Relaxed structures: I4/mmm ZrAl3(101) on F-43m ScNiSb(110)

3 cells of ZrAl3(101) on 4 of ScNiSb(110), with [13-1] along [1-1-1]; the film is strained by +1.2% and −2.7% in the plane and +0.5% along its normal. The learned potential PET-MAD placed the film on the substrate, for up to three pairs of terminations. DFT then relaxed up to 6 Å on each side of the interface, with the rest of the substrate held and the rest of the film rigid, and the same atoms of each slab alone.

The interface (54 Al, 44 Ni, 44 Sb, 44 Sc and 18 Zr atoms), relaxed in r2SCAN+rVV10:
204
Lattice="8.5783 6.0657 0 -8.5783 6.0657 0 0 0 48" pbc="T T F"
Sb 0 3.015 6.801
Sb -4.289 9.081 6.801
Sb 0 9.081 6.801
Sb 4.29 9.081 6.801
Sc -4.288 6.031 7.004
Sc 0.001 6.031 7.004
Sc 4.29 6.031 7.004
Sc 0.001 12.096 7.004
Ni -2.145 4.454 7.104
Ni 2.144 4.454 7.104
Ni -2.145 10.52 7.104
Ni 2.144 10.52 7.104
Ni 0 1.508 9.098
Sc -2.142 3.027 9.054
Sc 2.147 3.027 9.054
Sb -6.434 6.076 9.083
Sb -2.145 6.076 9.083
Sb 2.144 6.076 9.083
Sb 6.433 6.076 9.083
Ni -4.289 7.574 9.098
Ni 0 7.574 9.098
Ni 4.289 7.574 9.098
Sc -2.142 9.093 9.054
Sc 2.147 9.093 9.054
Sc 0.002 0.001 11.219
Sb -4.29 3.034 11.217
Sb -0.001 3.034 11.217
Sb 4.288 3.034 11.217
Ni -2.145 4.547 11.219
Ni 2.144 4.547 11.219
Sc -4.287 6.067 11.219
Sc 0.002 6.067 11.219
Sc 4.291 6.067 11.219
Sb -0.001 9.1 11.217
Ni -2.145 10.612 11.219
Ni 2.144 10.612 11.219
Ni 0 1.516 13.345
Sc -2.145 3.033 13.345
Sc 2.145 3.033 13.345
Sb -6.434 6.066 13.345
Sb -2.145 6.066 13.345
Sb 2.145 6.066 13.345
Sb 6.434 6.066 13.345
Ni -4.289 7.582 13.345
Ni 0 7.582 13.345
Ni 4.289 7.582 13.345
Sc -2.145 9.099 13.345
Sc 2.145 9.099 13.345
Sc 0 0 15.489
Sb -4.289 3.033 15.489
Sb 0 3.033 15.489
Sb 4.289 3.033 15.489
Ni -6.434 4.549 15.489
Ni -2.145 4.549 15.489
Ni 2.145 4.549 15.489
Ni 6.434 4.549 15.489
Sc -4.289 6.066 15.489
Sc 0 6.066 15.489
Sc 4.289 6.066 15.489
Sb 0 9.099 15.489
Ni 0 1.516 17.634
Sc -2.145 3.033 17.634
Sc 2.145 3.033 17.634
Sb -6.434 6.066 17.634
Sb -2.145 6.066 17.634
Sb 2.145 6.066 17.634
Sb 6.434 6.066 17.634
Ni -4.289 7.582 17.634
Ni 0 7.582 17.634
Ni 4.289 7.582 17.634
Sc -2.145 9.099 17.634
Sc 2.145 9.099 17.634
Sc 0 0 19.778
Sb -4.289 3.033 19.778
Sb 0 3.033 19.778
Sb 4.289 3.033 19.778
Ni -6.434 4.549 19.778
Ni -2.145 4.549 19.778
Ni 2.145 4.549 19.778
Ni 6.434 4.549 19.778
Sc -4.289 6.066 19.778
Sc 0 6.066 19.778
Sc 4.289 6.066 19.778
Sb 0 9.099 19.778
Ni 0 1.516 21.923
Sc -2.145 3.033 21.923
Sc 2.145 3.033 21.923
Sb -6.434 6.066 21.923
Sb -2.145 6.066 21.923
Sb 2.145 6.066 21.923
Sb 6.434 6.066 21.923
Ni -4.289 7.582 21.923
Ni 0 7.582 21.923
Ni 4.289 7.582 21.923
Sc -2.145 9.099 21.923
Sc 2.145 9.099 21.923
Sb -4.279 3.039 24.048
Sc 4.282 6.049 24.034
Ni 2.136 10.612 24.037
Sb -0.006 3.035 24.077
Ni -2.136 4.54 24.059
Ni 2.144 4.537 24.062
Sc -8.553 6.072 24.052
Sc -4.295 6.055 24.051
Sc 0.01 6.061 24.074
Sb -4.261 9.094 24.074
Sb -0.029 9.094 24.059
Ni -2.13 10.609 24.067
Sb 6.486 6.127 26.135
Ni 4.295 7.539 26.072
Sc 2.05 9.059 26.11
Ni 0.034 1.52 26.209
Sc 2.18 3.042 26.184
Sb -6.438 6.073 26.189
Sb -2.141 6.1 26.163
Sb 2.146 6.06 26.209
Ni -4.269 7.575 26.187
Sc -2.138 3.104 26.306
Ni -0.023 7.557 26.266
Sc -2.079 9.163 26.314
Sb 4.118 9.002 28.135
Ni 1.997 10.566 28.135
Sb 0.088 3.008 28.347
Sc -4.157 5.79 28.266
Sc 4.512 6.105 28.263
Sb -4.221 8.978 28.303
Ni 2.331 4.671 28.362
Sc -0.18 5.898 28.443
Sc 8.506 6.088 28.491
Sb -0.026 8.99 28.624
Ni -2.238 10.427 29.24
Ni -2.223 3.137 29.473
Al 2.192 6.621 30
Al 2.208 3.152 30.191
Al -6.314 5.268 30.221
Al 4.265 4.927 30.748
Al -4.325 7.226 30.741
Al -4.171 3.036 30.812
Al 6.165 6.972 30.905
Al -2.414 5.141 30.964
Al -2.502 9.132 31.304
Zr -0.389 3.009 31.472
Zr -0.28 7.205 31.464
Zr -0.316 11.004 31.496
Al 1.727 9.103 31.962
Al 1.533 5.062 32.106
Al -7.019 7.075 32.052
Zr -5.02 5.09 32.62
Zr 3.532 7.042 32.563
Zr 3.474 3.041 32.675
Al -2.872 3.028 33.14
Al 5.671 5.079 33.129
Al -2.892 7.065 33.093
Al -0.933 5.075 33.443
Al -0.921 0.99 33.457
Al -0.828 9.099 33.528
Al 1.067 3.027 33.988
Al 1.124 7.097 33.975
Al 1.129 11.113 33.991
Al 3.174 5.075 34.543
Al 3.187 9.09 34.513
Al -5.4 7.074 34.551
Al 5.235 7.078 35.035
Al -3.324 9.1 35.033
Al -3.341 5.052 35.053
Zr -1.212 3.035 35.538
Zr -1.21 7.074 35.538
Zr -1.21 11.126 35.542
Al 0.694 1.012 35.987
Al 0.694 5.055 35.987
Al 0.694 9.099 35.987
Zr 2.606 3.034 36.42
Zr -5.972 5.056 36.42
Zr 2.606 7.078 36.42
Al -3.798 3.035 36.948
Al 4.78 5.057 36.948
Al -3.798 7.079 36.948
Al -1.758 5.06 37.511
Al 6.82 7.082 37.511
Al -1.758 9.104 37.511
Al 0.225 3.038 37.977
Al 0.225 7.082 37.977
Al 0.225 11.125 37.977
Al 2.223 5.059 38.367
Al -6.355 7.08 38.367
Al 2.223 9.102 38.367
Al -4.269 5.056 38.761
Al 4.309 7.078 38.761
Al -4.269 9.1 38.761
Zr -2.13 3.037 39.493
Zr 6.449 5.059 39.493
Zr -2.13 7.081 39.493
Al -0.185 1.015 40.078
Al -0.185 5.059 40.078
Al -0.185 9.103 40.078
Zr 1.774 3.036 40.289
Zr -6.804 5.058 40.289
Zr 1.774 7.08 40.289
Al 3.714 5.059 40.68
Al -4.864 7.08 40.68
Al 3.714 9.102 40.68
Al -3.377 5.059 41.252
Al 5.201 7.081 41.252
Al -3.377 9.102 41.252

The strained slab of I4/mmm ZrAl3(101) alone (54 Al and 18 Zr atoms), relaxed in r2SCAN+rVV10:
72
Lattice="8.5783 6.0657 0 -8.5783 6.0657 0 0 0 25.6" pbc="T T F"
Al 2.346 3.036 7.199
Al -6.232 5.054 7.198
Al 2.345 7.074 7.199
Al 4.264 5.054 7.78
Al -4.313 7.077 7.78
Al 4.265 9.098 7.78
Al -2.48 5.054 8.283
Al 6.099 7.076 8.283
Al -2.48 9.098 8.283
Zr -0.311 3.032 8.619
Zr -0.311 7.076 8.619
Zr -0.31 11.12 8.619
Al 1.655 5.054 9.069
Al -6.922 7.076 9.066
Al 1.656 9.098 9.066
Zr 3.565 3.032 9.785
Zr -5.013 5.054 9.785
Zr 3.565 7.076 9.785
Al -2.887 3.032 10.212
Al 5.691 5.054 10.212
Al -2.887 7.076 10.212
Al -0.881 1.01 10.611
Al -0.881 5.054 10.611
Al -0.881 9.098 10.611
Al 1.142 3.031 11.108
Al 1.142 7.076 11.108
Al 1.142 11.12 11.107
Al 3.195 5.054 11.679
Al -5.384 7.076 11.679
Al 3.194 9.098 11.679
Al -3.313 5.054 12.181
Al 5.265 7.076 12.181
Al -3.313 9.098 12.181
Zr -1.187 3.033 12.682
Zr -1.187 7.077 12.682
Zr -1.187 11.121 12.682
Al 0.716 1.009 13.137
Al 0.716 5.053 13.137
Al 0.716 9.097 13.137
Zr 2.628 3.032 13.569
Zr -5.95 5.054 13.569
Zr 2.628 7.076 13.569
Al -3.776 3.033 14.097
Al 4.802 5.055 14.097
Al -3.776 7.077 14.097
Al -1.736 5.057 14.66
Al 6.842 7.079 14.66
Al -1.736 9.101 14.66
Al 0.246 3.035 15.126
Al 0.246 7.079 15.126
Al 0.246 11.123 15.126
Al 2.245 5.056 15.517
Al -6.333 7.078 15.517
Al 2.245 9.1 15.517
Al -4.248 5.054 15.91
Al 4.33 7.076 15.91
Al -4.248 9.098 15.91
Zr -2.108 3.035 16.642
Zr 6.47 5.056 16.642
Zr -2.108 7.078 16.642
Al -0.164 1.013 17.227
Al -0.164 5.057 17.227
Al -0.164 9.101 17.227
Zr 1.795 3.033 17.438
Zr -6.783 5.055 17.438
Zr 1.795 7.077 17.438
Al 3.736 5.056 17.829
Al -4.843 7.078 17.829
Al 3.736 9.1 17.829
Al -3.355 5.056 18.401
Al 5.223 7.078 18.401
Al -3.355 9.1 18.401

The interface (54 Al, 44 Ni, 44 Sb, 44 Sc and 18 Zr atoms), relaxed in r2SCAN+rVV10:
204
Lattice="8.5783 6.0657 0 -8.5783 6.0657 0 0 0 48" pbc="T T F"
Sb 0 3.015 6.803
Sb -4.289 9.081 6.803
Sb 0 9.081 6.803
Sb 4.29 9.081 6.803
Sc -4.288 6.031 7.005
Sc 0.001 6.031 7.005
Sc 4.29 6.031 7.005
Sc 0.001 12.096 7.005
Ni -2.145 4.454 7.105
Ni 2.144 4.454 7.105
Ni -2.145 10.52 7.105
Ni 2.144 10.52 7.105
Ni 0 1.508 9.1
Sc -2.142 3.027 9.055
Sc 2.147 3.027 9.055
Sb -6.434 6.076 9.084
Sb -2.145 6.076 9.084
Sb 2.144 6.076 9.084
Sb 6.433 6.076 9.084
Ni -4.289 7.574 9.1
Ni 0 7.574 9.1
Ni 4.289 7.574 9.1
Sc -2.142 9.093 9.055
Sc 2.147 9.093 9.055
Sc 0.002 0.001 11.22
Sb -4.29 3.034 11.218
Sb -0.001 3.034 11.218
Sb 4.288 3.034 11.218
Ni -2.145 4.547 11.22
Ni 2.144 4.547 11.22
Sc -4.287 6.067 11.22
Sc 0.002 6.067 11.22
Sc 4.291 6.067 11.22
Sb -0.001 9.1 11.218
Ni -2.145 10.612 11.22
Ni 2.144 10.612 11.22
Ni 0 1.516 13.346
Sc -2.145 3.033 13.346
Sc 2.145 3.033 13.346
Sb -6.434 6.066 13.346
Sb -2.145 6.066 13.346
Sb 2.145 6.066 13.346
Sb 6.434 6.066 13.346
Ni -4.289 7.582 13.346
Ni 0 7.582 13.346
Ni 4.289 7.582 13.346
Sc -2.145 9.099 13.346
Sc 2.145 9.099 13.346
Sc 0 0 15.49
Sb -4.289 3.033 15.49
Sb 0 3.033 15.49
Sb 4.289 3.033 15.49
Ni -6.434 4.549 15.49
Ni -2.145 4.549 15.49
Ni 2.145 4.549 15.49
Ni 6.434 4.549 15.49
Sc -4.289 6.066 15.49
Sc 0 6.066 15.49
Sc 4.289 6.066 15.49
Sb 0 9.099 15.49
Ni 0 1.516 17.635
Sc -2.145 3.033 17.635
Sc 2.145 3.033 17.635
Sb -6.434 6.066 17.635
Sb -2.145 6.066 17.635
Sb 2.145 6.066 17.635
Sb 6.434 6.066 17.635
Ni -4.289 7.582 17.635
Ni 0 7.582 17.635
Ni 4.289 7.582 17.635
Sc -2.145 9.099 17.635
Sc 2.145 9.099 17.635
Sc 0 0 19.779
Sb -4.289 3.033 19.779
Sb 0 3.033 19.779
Sb 4.289 3.033 19.779
Ni -6.434 4.549 19.779
Ni -2.145 4.549 19.779
Ni 2.145 4.549 19.779
Ni 6.434 4.549 19.779
Sc -4.289 6.066 19.779
Sc 0 6.066 19.779
Sc 4.289 6.066 19.779
Sb 0 9.099 19.779
Ni 0 1.516 21.924
Sc -2.145 3.033 21.924
Sc 2.145 3.033 21.924
Sb -6.434 6.066 21.924
Sb -2.145 6.066 21.924
Sb 2.145 6.066 21.924
Sb 6.434 6.066 21.924
Ni -4.289 7.582 21.924
Ni 0 7.582 21.924
Ni 4.289 7.582 21.924
Sc -2.145 9.099 21.924
Sc 2.145 9.099 21.924
Sb 0 9.087 24.041
Ni -2.162 10.601 24.023
Ni 2.147 10.608 24.031
Sc -0.006 12.123 24.037
Sb 0.002 3.036 24.066
Ni -2.148 4.541 24.1
Ni 2.154 4.537 24.094
Sc 0.005 6.039 24.089
Sc -4.281 6.051 24.07
Sc 4.267 6.064 24.055
Sb -4.302 9.082 24.056
Sb 4.292 9.093 24.061
Ni -0.01 1.506 26.113
Sb 6.367 6.102 26.119
Sc -2.166 9.023 26.104
Sc 2.139 9.1 26.144
Sc 2.197 3.018 26.245
Sb -6.438 6.084 26.154
Ni -4.284 7.528 26.221
Ni 0.014 7.518 26.167
Ni 4.254 7.592 26.217
Sc -2.176 3.012 26.253
Sb -2.173 6.007 26.293
Sb 2.217 6.028 26.283
Ni -2.21 10.549 27.991
Sc 8.478 6.027 28.189
Sb -0.008 9.154 28.201
Ni 2.066 10.661 28.196
Sb 0.083 2.935 28.265
Sc 0.083 6.019 28.276
Sb 4.139 9.13 28.38
Sc -4.409 6.038 28.506
Sb -4.255 8.988 28.466
Sc 4.325 6.088 28.624
Ni -2.129 4.358 28.667
Ni 2.223 4.524 28.688
Al -2.191 2.173 29.971
Al -2.046 6.224 30.171
Al -1.986 10.29 30.198
Zr 1.798 2.2 30.741
Al -0.373 4.271 30.676
Al -0.373 8.137 30.694
Zr 1.78 10.223 30.751
Al 8.284 6.242 30.922
Zr 1.74 6.212 30.97
Al 3.699 4.285 31.173
Al 3.749 8.182 31.186
Al -4.929 6.181 31.416
Zr -3.035 8.237 31.825
Zr -2.983 4.202 31.889
Zr 5.625 6.238 31.88
Al -0.818 2.242 32.47
Al -0.79 10.23 32.538
Al -0.853 6.191 32.563
Al 1.294 4.169 32.86
Al -7.223 6.213 32.912
Al 1.283 8.257 32.868
Al -5.341 4.179 33.312
Al 3.26 6.208 33.322
Al -5.352 8.254 33.294
Al 5.279 4.19 33.844
Al -3.336 6.216 33.845
Al 5.281 8.241 33.849
Al 7.331 6.234 34.333
Al -1.282 8.229 34.346
Al -1.277 4.198 34.362
Zr 0.897 6.219 34.846
Zr 0.902 2.186 34.864
Zr 0.901 10.249 34.873
Al 2.804 4.198 35.329
Al -5.771 6.216 35.328
Al 2.804 8.232 35.331
Zr -3.869 4.191 35.787
Zr 4.709 6.213 35.787
Zr -3.869 8.235 35.787
Al -1.734 2.174 36.29
Al -1.734 6.218 36.29
Al -1.734 10.262 36.29
Al 0.297 4.2 36.772
Al -8.281 6.222 36.772
Al 0.297 8.244 36.772
Al 2.363 2.176 37.322
Al 2.363 6.22 37.322
Al 2.363 10.264 37.322
Al 4.377 4.196 37.822
Al -4.202 6.218 37.822
Al 4.377 8.239 37.822
Al -2.178 4.196 38.225
Al 6.4 6.218 38.225
Al -2.178 8.24 38.225
Zr -0.053 2.177 38.666
Zr -0.053 6.221 38.666
Zr -0.053 10.265 38.666
Al 1.863 4.199 39.381
Al -6.715 6.221 39.381
Al 1.863 8.243 39.381
Zr -4.747 4.198 39.795
Zr 3.831 6.22 39.795
Zr -4.747 8.242 39.795
Al -2.586 2.176 40.126
Al -2.586 6.22 40.126
Al -2.586 10.264 40.126
Al -0.733 4.197 40.642
Al 7.845 6.218 40.642
Al -0.733 8.24 40.642
Al 1.26 2.178 41.261
Al 1.26 6.222 41.261
Al 1.26 10.266 41.261

The strained slab of I4/mmm ZrAl3(101) alone (54 Al and 18 Zr atoms), relaxed in r2SCAN+rVV10:
72
Lattice="8.5783 6.0657 0 -8.5783 6.0657 0 0 0 25.6" pbc="T T F"
Al -1.842 2.132 7.226
Al -1.841 6.176 7.226
Al -1.841 10.22 7.226
Al -0.299 4.154 7.634
Al 8.28 6.176 7.634
Al -0.298 8.198 7.634
Zr 1.667 2.132 8.1
Zr 1.667 6.176 8.1
Zr 1.667 10.22 8.1
Al 3.662 4.154 8.402
Al -4.916 6.176 8.402
Al 3.662 8.197 8.402
Zr -2.971 4.154 8.992
Zr 5.607 6.175 8.992
Zr -2.971 8.197 8.991
Al -0.837 2.133 9.675
Al -0.837 6.176 9.675
Al -0.837 10.22 9.675
Al 1.214 4.154 10.034
Al -7.364 6.176 10.034
Al 1.214 8.198 10.034
Al -5.347 4.154 10.451
Al 3.231 6.176 10.451
Al -5.347 8.197 10.451
Al 5.24 4.153 10.96
Al -3.338 6.175 10.96
Al 5.24 8.197 10.96
Al -1.306 4.154 11.495
Al 7.272 6.176 11.495
Al -1.306 8.198 11.495
Zr 0.882 2.134 12.011
Zr 0.882 6.178 12.011
Zr 0.882 10.221 12.011
Al 2.789 4.154 12.46
Al -5.789 6.176 12.46
Al 2.789 8.198 12.46
Zr -3.885 4.151 12.925
Zr 4.693 6.173 12.925
Zr -3.885 8.195 12.925
Al -1.75 2.134 13.429
Al -1.75 6.178 13.429
Al -1.75 10.222 13.429
Al 0.282 4.16 13.91
Al -8.297 6.182 13.91
Al 0.282 8.204 13.91
Al 2.347 2.136 14.461
Al 2.347 6.18 14.461
Al 2.347 10.223 14.461
Al 4.361 4.156 14.96
Al -4.217 6.178 14.96
Al 4.361 8.199 14.96
Al -2.194 4.156 15.363
Al 6.385 6.178 15.363
Al -2.194 8.2 15.363
Zr -0.068 2.137 15.804
Zr -0.068 6.181 15.804
Zr -0.068 10.225 15.804
Al 1.847 4.159 16.519
Al -6.731 6.181 16.519
Al 1.847 8.203 16.519
Zr -4.763 4.158 16.933
Zr 3.815 6.18 16.933
Zr -4.763 8.202 16.933
Al -2.602 2.136 17.264
Al -2.602 6.18 17.264
Al -2.602 10.223 17.264
Al -0.749 4.157 17.781
Al 7.829 6.178 17.781
Al -0.749 8.2 17.781
Al 1.244 2.138 18.399
Al 1.245 6.182 18.399
Al 1.244 10.226 18.399

The interface (54 Al, 44 Ni, 44 Sb, 44 Sc and 18 Zr atoms), relaxed in r2SCAN+rVV10:
204
Lattice="8.5783 6.0657 0 -8.5783 6.0657 0 0 0 48" pbc="T T F"
Sb 0 3.015 6.799
Sb -4.289 9.081 6.799
Sb 0 9.081 6.799
Sb 4.29 9.081 6.799
Sc -4.288 6.031 7.002
Sc 0.001 6.031 7.002
Sc 4.29 6.031 7.002
Sc 0.001 12.096 7.002
Ni -2.145 4.454 7.101
Ni 2.144 4.454 7.101
Ni -2.145 10.52 7.101
Ni 2.144 10.52 7.101
Ni 0 1.508 9.096
Sc -2.142 3.027 9.052
Sc 2.147 3.027 9.052
Sb -6.434 6.076 9.081
Sb -2.145 6.076 9.081
Sb 2.144 6.076 9.081
Sb 6.433 6.076 9.081
Ni -4.289 7.574 9.096
Ni 0 7.574 9.096
Ni 4.289 7.574 9.096
Sc -2.142 9.093 9.052
Sc 2.147 9.093 9.052
Sc 0.002 0.001 11.216
Sb -4.29 3.034 11.214
Sb -0.001 3.034 11.214
Sb 4.288 3.034 11.214
Ni -2.145 4.547 11.216
Ni 2.144 4.547 11.216
Sc -4.287 6.067 11.216
Sc 0.002 6.067 11.216
Sc 4.291 6.067 11.216
Sb -0.001 9.1 11.214
Ni -2.145 10.612 11.216
Ni 2.144 10.612 11.216
Ni 0 1.516 13.342
Sc -2.145 3.033 13.342
Sc 2.145 3.033 13.342
Sb -6.434 6.066 13.342
Sb -2.145 6.066 13.342
Sb 2.145 6.066 13.342
Sb 6.434 6.066 13.342
Ni -4.289 7.582 13.342
Ni 0 7.582 13.342
Ni 4.289 7.582 13.342
Sc -2.145 9.099 13.342
Sc 2.145 9.099 13.342
Sc 0 0 15.487
Sb -4.289 3.033 15.487
Sb 0 3.033 15.487
Sb 4.289 3.033 15.487
Ni -6.434 4.549 15.487
Ni -2.145 4.549 15.487
Ni 2.145 4.549 15.487
Ni 6.434 4.549 15.487
Sc -4.289 6.066 15.487
Sc 0 6.066 15.487
Sc 4.289 6.066 15.487
Sb 0 9.099 15.487
Ni 0 1.516 17.631
Sc -2.145 3.033 17.631
Sc 2.145 3.033 17.631
Sb -6.434 6.066 17.631
Sb -2.145 6.066 17.631
Sb 2.145 6.066 17.631
Sb 6.434 6.066 17.631
Ni -4.289 7.582 17.631
Ni 0 7.582 17.631
Ni 4.289 7.582 17.631
Sc -2.145 9.099 17.631
Sc 2.145 9.099 17.631
Sc 0 0 19.776
Sb -4.289 3.033 19.776
Sb 0 3.033 19.776
Sb 4.289 3.033 19.776
Ni -6.434 4.549 19.776
Ni -2.145 4.549 19.776
Ni 2.145 4.549 19.776
Ni 6.434 4.549 19.776
Sc -4.289 6.066 19.776
Sc 0 6.066 19.776
Sc 4.289 6.066 19.776
Sb 0 9.099 19.776
Ni 0 1.516 21.921
Sc -2.145 3.033 21.921
Sc 2.145 3.033 21.921
Sb -6.434 6.066 21.921
Sb -2.145 6.066 21.921
Sb 2.145 6.066 21.921
Sb 6.434 6.066 21.921
Ni -4.289 7.582 21.921
Ni 0 7.582 21.921
Ni 4.289 7.582 21.921
Sc -2.145 9.099 21.921
Sc 2.145 9.099 21.921
Sb -4.295 3.05 24.012
Sc 4.293 6.047 24.029
Ni 2.118 10.626 24.034
Sc -0.01 0.011 24.058
Sb 0.017 3.039 24.056
Ni 2.141 4.545 24.061
Ni -2.136 4.564 24.062
Sc -4.294 6.067 24.073
Sc -0.005 6.069 24.076
Sb -4.277 9.103 24.073
Sb -0.045 9.096 24.051
Ni -2.139 10.614 24.083
Ni 4.302 7.554 26.021
Sc 2.026 9.067 26.101
Ni 0.016 1.542 26.222
Sc -2.101 3.046 26.15
Sc 2.158 3.074 26.228
Sb -6.498 6.08 26.177
Sb -2.14 6.064 26.246
Sb 2.133 6.074 26.195
Sb 6.488 6.078 26.23
Ni -4.294 7.581 26.173
Ni -0.054 7.56 26.227
Sc -2.121 9.137 26.296
Sb 4.218 9.143 27.938
Sc -4.374 5.933 28.178
Sc 4.342 6.258 28.197
Ni 2.036 10.54 28.177
Sb 0.04 3.093 28.365
Ni 2.281 4.691 28.432
Sc -0.035 6.044 28.443
Sb -4.244 9.043 28.394
Sc 0.018 0.082 28.512
Ni -2.18 4.494 28.462
Sb -0.08 9.067 28.567
Ni 6.426 4.695 28.713
Al 2.194 6.82 30.196
Al 2.139 3.065 30.32
Al -6.314 5.255 30.359
Al 6.272 6.899 30.649
Zr 4.267 4.928 30.731
Zr 4.305 9.079 30.655
Zr -4.246 7.2 30.803
Al -2.305 5.138 30.874
Al -2.288 9.142 30.909
Zr -0.508 2.97 31.359
Zr -0.373 7.201 31.436
Zr -0.39 11.046 31.441
Al 1.672 5.045 32.11
Al -6.887 7.109 32.093
Al 1.779 9.107 32.08
Al 3.756 7.043 32.523
Al 3.801 3.05 32.634
Al -4.745 5.064 32.558
Al -2.737 3.01 32.961
Al 5.848 5.081 32.981
Al -2.7 7.076 33.014
Al -0.72 1.008 33.426
Al -0.712 5.053 33.4
Al -0.653 9.112 33.47
Al 1.267 3.042 33.982
Al 1.298 7.08 33.975
Al 1.313 11.123 33.974
Zr 3.47 5.062 34.534
Zr -5.103 7.083 34.525
Zr 3.48 9.092 34.514
Al -3.19 5.054 34.983
Al 5.386 7.08 34.982
Al -3.185 9.105 35.005
Zr -1.281 3.036 35.39
Zr -1.274 7.076 35.4
Zr -1.273 11.131 35.394
Al 0.86 1.012 35.942
Al 0.86 5.056 35.942
Al 0.861 9.1 35.942
Al 2.851 3.04 36.417
Al -5.727 5.062 36.417
Al 2.851 7.084 36.417
Al -3.644 3.038 36.927
Al 4.934 5.06 36.927
Al -3.644 7.082 36.927
Al -1.578 5.056 37.433
Al 7 7.078 37.433
Al -1.578 9.1 37.433
Al 0.414 3.034 37.908
Al 0.414 7.077 37.908
Al 0.414 11.121 37.908
Zr 2.553 5.061 38.376
Zr -6.025 7.082 38.376
Zr 2.553 9.104 38.376
Al -4.125 5.06 38.888
Al 4.454 7.082 38.888
Al -4.125 9.103 38.888
Zr -2.177 3.036 39.356
Zr 6.401 5.057 39.356
Zr -2.177 7.079 39.356
Al -0.01 1.014 39.807
Al -0.01 5.057 39.807
Al -0.01 9.101 39.807
Al 1.978 3.035 40.366
Al -6.601 5.058 40.366
Al 1.978 7.079 40.366
Al 3.93 5.059 40.941
Al -4.648 7.081 40.941
Al 3.93 9.103 40.941
Al -2.84 5.06 41.284
Al 5.738 7.082 41.284
Al -2.84 9.104 41.284

The strained slab of I4/mmm ZrAl3(101) alone (54 Al and 18 Zr atoms), relaxed in r2SCAN+rVV10:
72
Lattice="8.5783 6.0657 0 -8.5783 6.0657 0 0 0 24" pbc="T T F"
Al 2.214 3.058 6.502
Al -6.364 5.08 6.502
Al 2.214 7.102 6.502
Zr -4.322 3.058 6.794
Zr 4.256 5.08 6.794
Zr -4.322 7.102 6.794
Al -2.37 5.08 7.17
Al 6.208 7.102 7.17
Al -2.37 9.124 7.17
Zr -0.435 3.058 7.666
Zr -0.435 7.102 7.666
Zr -0.435 11.146 7.666
Al 1.727 5.08 8.262
Al -6.851 7.102 8.262
Al 1.727 9.124 8.262
Al 3.774 3.058 8.721
Al -4.804 5.08 8.721
Al 3.774 7.102 8.721
Al -2.772 3.058 9.152
Al 5.806 5.08 9.152
Al -2.772 7.102 9.152
Al -0.713 1.036 9.644
Al -0.712 5.08 9.644
Al -0.712 9.123 9.644
Al 1.28 3.058 10.153
Al 1.28 7.101 10.153
Al 1.28 11.145 10.153
Zr 3.453 5.081 10.73
Zr -5.126 7.103 10.73
Zr 3.453 9.125 10.73
Al -3.212 5.08 11.173
Al 5.366 7.102 11.173
Al -3.212 9.124 11.173
Zr -1.297 3.057 11.583
Zr -1.297 7.101 11.583
Zr -1.297 11.145 11.583
Al 0.843 1.033 12.138
Al 0.843 5.077 12.138
Al 0.843 9.121 12.138
Al 2.834 3.062 12.613
Al -5.744 5.084 12.613
Al 2.834 7.105 12.613
Al -3.661 3.06 13.122
Al 4.917 5.082 13.122
Al -3.661 7.103 13.122
Al -1.596 5.077 13.629
Al 6.983 7.099 13.629
Al -1.596 9.121 13.629
Al 0.397 3.055 14.104
Al 0.397 7.099 14.104
Al 0.397 11.143 14.104
Zr 2.536 5.082 14.571
Zr -6.042 7.104 14.571
Zr 2.536 9.126 14.571
Al -4.142 5.081 15.083
Al 4.436 7.103 15.083
Al -4.142 9.125 15.083
Zr -2.194 3.057 15.551
Zr 6.384 5.079 15.551
Zr -2.194 7.101 15.551
Al -0.027 1.035 16.003
Al -0.027 5.079 16.003
Al -0.027 9.123 16.003
Al 1.96 3.057 16.561
Al -6.618 5.079 16.561
Al 1.96 7.101 16.561
Al 3.913 5.081 17.136
Al -4.665 7.103 17.136
Al 3.913 9.125 17.136
Al -2.857 5.082 17.479
Al 5.721 7.104 17.479
Al -2.857 9.126 17.479
